Relaxed surfaces of Cu3NaTi4O12 (Cmmm)

Miller indices refer to the conventional cell with roughly a = 6.8 Å, b = 9.8 Å, c = 6.0 Å. A slab's termination, or an adsorbate's site, needn't be the most stable one. Unless it was free, the lattice is the bulk crystal's, which may come from another functional.

A (110) slab (12 Cu, 4 Na, 48 O and 16 Ti atoms), relaxed in r2SCAN with the first 32 atoms held:
80
Lattice="6.0366 0 0 0 12.0795 0 0 0 24.8474" pbc="T T F"
O 3.018 4.211 11.095
O 0 4.264 11.075
O 0 10.304 11.075
O 3.018 10.251 11.095
Cu 0 0 11.379
Cu 3.018 0 11.379
Ti 1.519 3.02 11.379
Ti 4.518 3.02 11.379
Cu 0 6.04 11.379
Cu 3.018 6.04 11.379
Ti 1.519 9.06 11.379
Ti 4.518 9.06 11.379
O 0 1.776 11.684
O 3.018 1.829 11.664
O 0 7.815 11.684
O 3.018 7.869 11.664
O 0 5.79 13.163
O 3.018 5.754 13.208
O 0 11.829 13.163
O 3.018 11.794 13.208
O 1.372 3.375 13.326
O 4.665 3.375 13.326
O 1.372 9.415 13.326
O 4.665 9.415 13.326
Cu 0 2.101 14.256
Na 3.018 2.101 14.256
Ti 1.519 5.121 14.256
Ti 4.518 5.121 14.256
Cu 0 8.141 14.256
Na 3.018 8.141 14.256
Ti 1.519 11.161 14.256
Ti 4.518 11.161 14.256
O 3.018 1.032 7.415
O 0 1.183 7.413
O 3.018 7.072 7.415
O 0 7.223 7.413
Na 3.018 3.33 7.915
Na 3.018 9.369 7.915
O 1.292 4.746 7.959
O 4.745 4.746 7.959
O 1.292 10.786 7.959
O 4.745 10.786 7.959
Ti 1.462 0.478 8.312
Ti 4.575 0.478 8.312
Ti 1.462 6.518 8.312
Ti 4.575 6.518 8.312
Cu 0 3.682 8.713
Cu 0 9.722 8.713
O 1.348 2.65 9.521
O 4.688 2.65 9.521
O 1.348 8.689 9.52
O 4.688 8.689 9.52
O 3.018 0.301 9.649
O 3.018 6.341 9.649
O 0 0.289 9.669
O 0 6.329 9.669
O 1.383 1.009 15.318
O 4.654 1.009 15.318
O 3.018 4.584 15.334
O 1.383 7.049 15.318
O 4.654 7.049 15.318
O 3.018 10.624 15.334
O 0 4.604 15.352
O 0 10.644 15.352
Ti 1.494 1.225 17.098
Ti 4.542 1.225 17.098
Ti 1.494 7.265 17.098
Ti 4.542 7.265 17.098
O 3.018 2.476 17.326
Cu 0 4.325 17.28
Cu 3.018 4.313 17.283
O 3.018 8.515 17.326
Cu 0 10.365 17.28
Cu 3.018 10.353 17.283
O 0 2.486 17.412
O 0 8.526 17.412
O 3.018 0.09 17.625
O 3.018 6.13 17.625
O 0 0.092 17.699
O 0 6.131 17.699

A (110) slab (12 Cu, 4 Na, 48 O and 16 Ti atoms), relaxed in r2SCAN with the first 40 atoms held:
80
Lattice="6.0366 0 0 0 12.0795 0 0 0 24.8474" pbc="T T F"
O 0 0.092 5.899
O 0 6.131 5.899
O 3.018 0.09 5.972
O 3.018 6.13 5.972
O 0 2.486 6.185
O 0 8.526 6.185
O 3.018 2.476 6.271
Cu 0 4.325 6.318
Cu 3.018 4.313 6.315
O 3.018 8.515 6.271
Cu 0 10.365 6.318
Cu 3.018 10.353 6.315
Ti 1.494 1.225 6.499
Ti 4.542 1.225 6.499
Ti 1.494 7.265 6.5
Ti 4.542 7.265 6.5
O 0 4.604 8.245
O 0 10.644 8.245
O 1.383 1.009 8.28
O 4.654 1.009 8.28
O 3.018 4.584 8.263
O 1.383 7.049 8.28
O 4.654 7.049 8.28
O 3.018 10.624 8.263
Cu 0 2.101 9.341
Na 3.018 2.101 9.341
Ti 1.519 5.121 9.341
Ti 4.518 5.121 9.341
Cu 0 8.141 9.341
Na 3.018 8.141 9.341
Ti 1.519 11.161 9.341
Ti 4.518 11.161 9.341
O 1.372 3.375 10.272
O 4.665 3.375 10.272
O 1.372 9.415 10.272
O 4.665 9.415 10.272
O 0 5.79 10.434
O 3.018 5.754 10.389
O 0 11.829 10.434
O 3.018 11.794 10.389
O 0 1.799 11.881
O 0 7.839 11.881
O 3.018 1.81 11.964
O 3.018 7.85 11.964
Cu 0 0.02 12.22
Cu 3.018 0.009 12.233
Cu 3.018 6.049 12.233
Cu 0 6.06 12.22
Ti 1.503 3.009 12.388
Ti 4.533 3.009 12.388
Ti 1.503 9.049 12.388
Ti 4.533 9.049 12.388
O 3.018 4.247 12.466
O 0 4.278 12.514
O 0 10.317 12.514
O 3.018 10.287 12.466
O 0 0.3 13.943
O 0 6.34 13.943
O 3.018 0.294 13.971
O 3.018 6.334 13.971
O 1.352 2.672 14.182
O 4.685 2.672 14.182
O 1.352 8.712 14.182
O 4.685 8.712 14.182
Cu 0 3.722 14.998
Cu 0 9.762 14.998
Ti 1.461 0.499 15.311
Ti 4.576 0.499 15.311
Ti 1.461 6.538 15.311
Ti 4.576 6.538 15.311
O 1.291 4.773 15.729
O 4.746 4.773 15.729
O 1.291 10.813 15.729
O 4.746 10.813 15.729
Na 3.018 3.353 15.861
Na 3.018 9.393 15.861
O 3.018 1.039 16.217
O 0 1.208 16.206
O 3.018 7.079 16.217
O 0 7.248 16.206

A (110) slab with O added as an adsorbate (12 Cu, 4 Na, 49 O and 16 Ti atoms), relaxed in r2SCAN with the first 40 atoms held:
81
Lattice="6.0366 0 0 0 12.0795 0 0 0 24.8474" pbc="T T F"
O 3.018 1.032 6.165
O 0 1.183 6.163
O 3.018 7.072 6.165
O 0 7.223 6.163
Na 3.018 3.33 6.665
O 1.292 4.746 6.709
O 4.745 4.746 6.709
Na 3.018 9.369 6.665
O 1.292 10.786 6.709
O 4.745 10.786 6.709
Ti 1.462 0.478 7.062
Ti 4.575 0.478 7.062
Ti 1.462 6.518 7.062
Ti 4.575 6.518 7.062
Cu 0 3.682 7.463
Cu 0 9.722 7.463
O 1.348 2.65 8.271
O 4.688 2.65 8.271
O 1.348 8.689 8.271
O 4.688 8.689 8.271
O 0 0.289 8.419
O 3.018 0.301 8.399
O 0 6.329 8.419
O 3.018 6.341 8.399
O 3.018 4.211 9.845
O 0 4.264 9.825
O 0 10.304 9.825
O 3.018 10.251 9.845
Cu 0 0 10.129
Cu 3.018 0 10.129
Ti 1.519 3.02 10.129
Ti 4.518 3.02 10.129
Cu 0 6.04 10.129
Cu 3.018 6.04 10.129
Ti 1.519 9.06 10.129
Ti 4.518 9.06 10.129
O 0 1.776 10.434
O 3.018 1.829 10.414
O 0 7.815 10.434
O 3.018 7.869 10.414
O 0.023 5.801 11.985
O 3.022 5.753 11.988
O 3.007 11.796 11.97
O 6.031 11.843 11.97
O 1.375 3.366 12.217
O 4.671 3.358 12.202
O 1.368 9.404 12.176
O 4.657 9.405 12.175
Na 3.009 1.963 12.848
Na 3.009 8 12.819
Cu 6.024 2.119 13.022
Ti 1.491 5.002 13.029
Ti 4.574 4.996 13.034
Ti 1.483 11.04 13.014
Ti 4.532 11.043 13.017
Cu 6.029 8.222 13.051
O 4.647 1.007 14.03
O 1.341 1.035 14.053
O 1.354 7.178 14.09
O 4.661 7.178 14.078
O 3.011 10.622 14.122
O 3.066 4.624 14.165
O 6.036 4.638 14.207
O 6.029 10.614 14.162
Ti 1.446 1.309 15.812
Ti 4.507 1.282 15.786
Ti 4.523 7.35 15.841
O 2.978 2.544 15.89
Ti 1.459 7.362 15.858
O 5.961 2.535 16.04
Cu 2.781 4.371 16.027
Cu 2.989 10.426 16.046
Cu 5.99 10.442 16.08
Cu 0.213 4.385 16.182
O 2.994 8.597 16.165
O 5.994 8.625 16.202
O 2.97 6.201 16.289
O 2.968 0.169 16.358
O 5.986 0.158 16.44
O 6.003 6.239 16.433
O 1.618 4.183 17.375

A (110) slab with O2H added as an adsorbate (12 Cu, 1 H, 4 Na, 50 O and 16 Ti atoms, net moment 0.9 μB), relaxed in r2SCAN with the first 40 atoms held:
83
Lattice="6.0366 0 0 0 12.0795 0 0 0 24.8474" pbc="T T F"
O 3.018 1.032 6.165
O 0 1.183 6.163
O 3.018 7.072 6.165
O 0 7.223 6.163
Na 3.018 3.33 6.665
O 1.292 4.746 6.709
O 4.745 4.746 6.709
Na 3.018 9.369 6.665
O 1.292 10.786 6.709
O 4.745 10.786 6.709
Ti 1.462 0.478 7.062
Ti 4.575 0.478 7.062
Ti 1.462 6.518 7.062
Ti 4.575 6.518 7.062
Cu 0 3.682 7.463
Cu 0 9.722 7.463
O 1.348 2.65 8.271
O 4.688 2.65 8.271
O 1.348 8.689 8.271
O 4.688 8.689 8.271
O 0 0.289 8.419
O 3.018 0.301 8.399
O 0 6.329 8.419
O 3.018 6.341 8.399
O 3.018 4.211 9.845
O 0 4.264 9.825
O 0 10.304 9.825
O 3.018 10.251 9.845
Cu 0 0 10.129
Cu 3.018 0 10.129
Ti 1.519 3.02 10.129
Ti 4.518 3.02 10.129
Cu 0 6.04 10.129
Cu 3.018 6.04 10.129
Ti 1.519 9.06 10.129
Ti 4.518 9.06 10.129
O 0 1.776 10.434
O 3.018 1.829 10.414
O 0 7.815 10.434
O 3.018 7.869 10.414
O 0.003 5.808 11.988
O 3.011 5.765 11.985
O 0.015 11.838 11.968
O 3.014 11.789 11.969
O 1.372 3.369 12.22
O 4.659 3.361 12.213
O 1.375 9.404 12.176
O 4.667 9.402 12.169
Na 3.023 8.015 12.834
Na 3.003 1.957 12.867
Cu 0.003 2.092 13.013
Ti 1.485 5.017 13.004
Ti 4.55 4.995 13.027
Ti 1.486 11.042 13.026
Ti 4.538 11.043 13.016
Cu 0.002 8.241 13.071
O 4.667 0.952 13.975
O 1.356 1 14.078
O 1.37 7.205 14.112
O 4.672 7.198 14.117
O 3.023 10.611 14.125
O 3.03 4.671 14.158
O 6.024 4.668 14.201
O 6.034 10.592 14.167
Ti 4.525 1.267 15.727
Ti 1.488 1.304 15.845
O 3.053 2.52 15.766
O 5.937 2.544 15.938
Ti 4.548 7.337 15.878
Ti 1.498 7.38 15.875
Cu 2.835 4.359 16.026
Cu 3.015 10.424 16.047
Cu 0.186 4.378 16.093
Cu 6.027 10.443 16.099
O 3.033 8.602 16.187
O 6.029 8.614 16.256
O 2.995 0.16 16.371
O 3.005 6.204 16.361
O 6.02 0.169 16.466
O 0.027 6.212 16.462
O 1.561 4.04 17.546
O 1.642 2.635 17.937
H 0.865 2.57 18.511

A (110) slab with O2H added as an adsorbate (12 Cu, 1 H, 4 Na, 50 O and 16 Ti atoms, net moment 0.9 μB), relaxed in r2SCAN with the first 40 atoms held:
83
Lattice="6.0366 0 0 0 12.0795 0 0 0 24.8474" pbc="T T F"
O 3.018 1.032 6.165
O 0 1.183 6.163
O 3.018 7.072 6.165
O 0 7.223 6.163
Na 3.018 3.33 6.665
O 1.292 4.746 6.709
O 4.745 4.746 6.709
Na 3.018 9.369 6.665
O 1.292 10.786 6.709
O 4.745 10.786 6.709
Ti 1.462 0.478 7.062
Ti 4.575 0.478 7.062
Ti 1.462 6.518 7.062
Ti 4.575 6.518 7.062
Cu 0 3.682 7.463
Cu 0 9.722 7.463
O 1.348 2.65 8.271
O 4.688 2.65 8.271
O 1.348 8.689 8.271
O 4.688 8.689 8.271
O 0 0.289 8.419
O 3.018 0.301 8.399
O 0 6.329 8.419
O 3.018 6.341 8.399
O 3.018 4.211 9.845
O 0 4.264 9.825
O 0 10.304 9.825
O 3.018 10.251 9.845
Cu 0 0 10.129
Cu 3.018 0 10.129
Ti 1.519 3.02 10.129
Ti 4.518 3.02 10.129
Cu 0 6.04 10.129
Cu 3.018 6.04 10.129
Ti 1.519 9.06 10.129
Ti 4.518 9.06 10.129
O 0 1.776 10.434
O 3.018 1.829 10.414
O 0 7.815 10.434
O 3.018 7.869 10.414
O 3.016 5.755 11.969
O 6.035 5.805 11.971
O 0.005 11.84 11.994
O 3.011 11.797 11.99
O 1.374 3.365 12.176
O 4.666 3.363 12.178
O 1.372 9.404 12.211
O 4.663 9.398 12.209
Na 3.028 1.965 12.819
Na 3.012 7.993 12.837
Ti 1.49 5.005 13.016
Ti 4.545 5.003 13.018
Cu 6.031 8.152 13.026
Ti 1.493 11.041 13.011
Ti 4.542 11.024 13.045
Cu 0.004 2.189 13.051
O 1.366 7.057 14.047
O 4.655 7.065 14.042
O 4.682 1.14 14.104
O 1.375 1.162 14.095
O 3.017 4.58 14.118
O 6.034 4.574 14.164
O 3.028 10.661 14.164
O 6.022 10.683 14.216
Ti 1.526 1.374 15.847
Ti 1.484 7.306 15.811
Ti 4.528 7.347 15.8
Ti 4.558 1.306 15.863
Cu 3.043 4.394 16.038
O 2.996 8.561 15.974
O 6.025 8.571 16.041
O 3.056 2.578 16.147
Cu 6.023 4.403 16.095
Cu 0.209 10.429 16.107
Cu 2.82 10.428 16.093
O 0.014 2.58 16.237
O 3.026 0.199 16.332
O 3.013 6.191 16.364
O 0.046 0.192 16.488
O 6.015 6.2 16.453
O 1.519 10.183 17.584
H 0.845 11.834 18.164
O 1.448 11.189 18.583

A (110) slab (12 Cu, 4 Na, 48 O and 16 Ti atoms), relaxed in r2SCAN with the first 40 atoms held:
80
Lattice="6.0366 0 0 0 12.0795 0 0 0 24.8474" pbc="T T F"
O 3.018 1.032 6.165
O 0 1.183 6.163
O 3.018 7.072 6.165
O 0 7.223 6.163
Na 3.018 3.33 6.665
O 1.292 4.746 6.709
O 4.745 4.746 6.709
Na 3.018 9.369 6.665
O 1.292 10.786 6.709
O 4.745 10.786 6.709
Ti 1.462 0.478 7.062
Ti 4.575 0.478 7.062
Ti 1.462 6.518 7.062
Ti 4.575 6.518 7.062
Cu 0 3.682 7.463
Cu 0 9.722 7.463
O 1.348 2.65 8.271
O 4.688 2.65 8.271
O 1.348 8.689 8.271
O 4.688 8.689 8.271
O 0 0.289 8.419
O 3.018 0.301 8.399
O 0 6.329 8.419
O 3.018 6.341 8.399
O 3.018 4.211 9.845
O 0 4.264 9.825
O 0 10.304 9.825
O 3.018 10.251 9.845
Cu 0 0 10.129
Cu 3.018 0 10.129
Ti 1.519 3.02 10.129
Ti 4.518 3.02 10.129
Cu 0 6.04 10.129
Cu 3.018 6.04 10.129
Ti 1.519 9.06 10.129
Ti 4.518 9.06 10.129
O 0 1.776 10.434
O 3.018 1.829 10.414
O 0 7.815 10.434
O 3.018 7.869 10.414
O 0 5.807 11.981
O 3.018 5.757 11.977
O 0 11.846 11.982
O 3.018 11.797 11.978
O 1.372 3.351 12.195
O 4.665 3.351 12.195
O 1.372 9.391 12.195
O 4.664 9.391 12.195
Na 3.019 1.942 12.833
Na 3.018 7.983 12.832
Ti 1.489 4.984 13.019
Ti 4.549 4.983 13.021
Ti 1.489 11.024 13.019
Ti 4.548 11.024 13.019
Cu 0 2.15 13.065
Cu 0 8.189 13.063
O 1.371 1.112 14.12
O 4.666 1.112 14.119
O 3.019 4.591 14.128
O 1.37 7.152 14.12
O 4.667 7.152 14.12
O 3.019 10.631 14.128
O 0 4.606 14.174
O 0 10.646 14.175
Ti 1.493 1.295 15.882
Ti 4.545 1.296 15.881
Ti 1.492 7.335 15.881
Ti 4.544 7.335 15.881
Cu 3.017 4.367 16.049
Cu 3.018 10.407 16.05
Cu 0.001 4.384 16.113
Cu -0.001 10.424 16.112
O 3.018 2.539 16.172
O 0 2.551 16.238
O 0 8.591 16.238
O 3.019 8.579 16.172
O 3.018 0.141 16.385
O 3.018 6.18 16.385
O 0 0.151 16.486
O 0 6.191 16.486
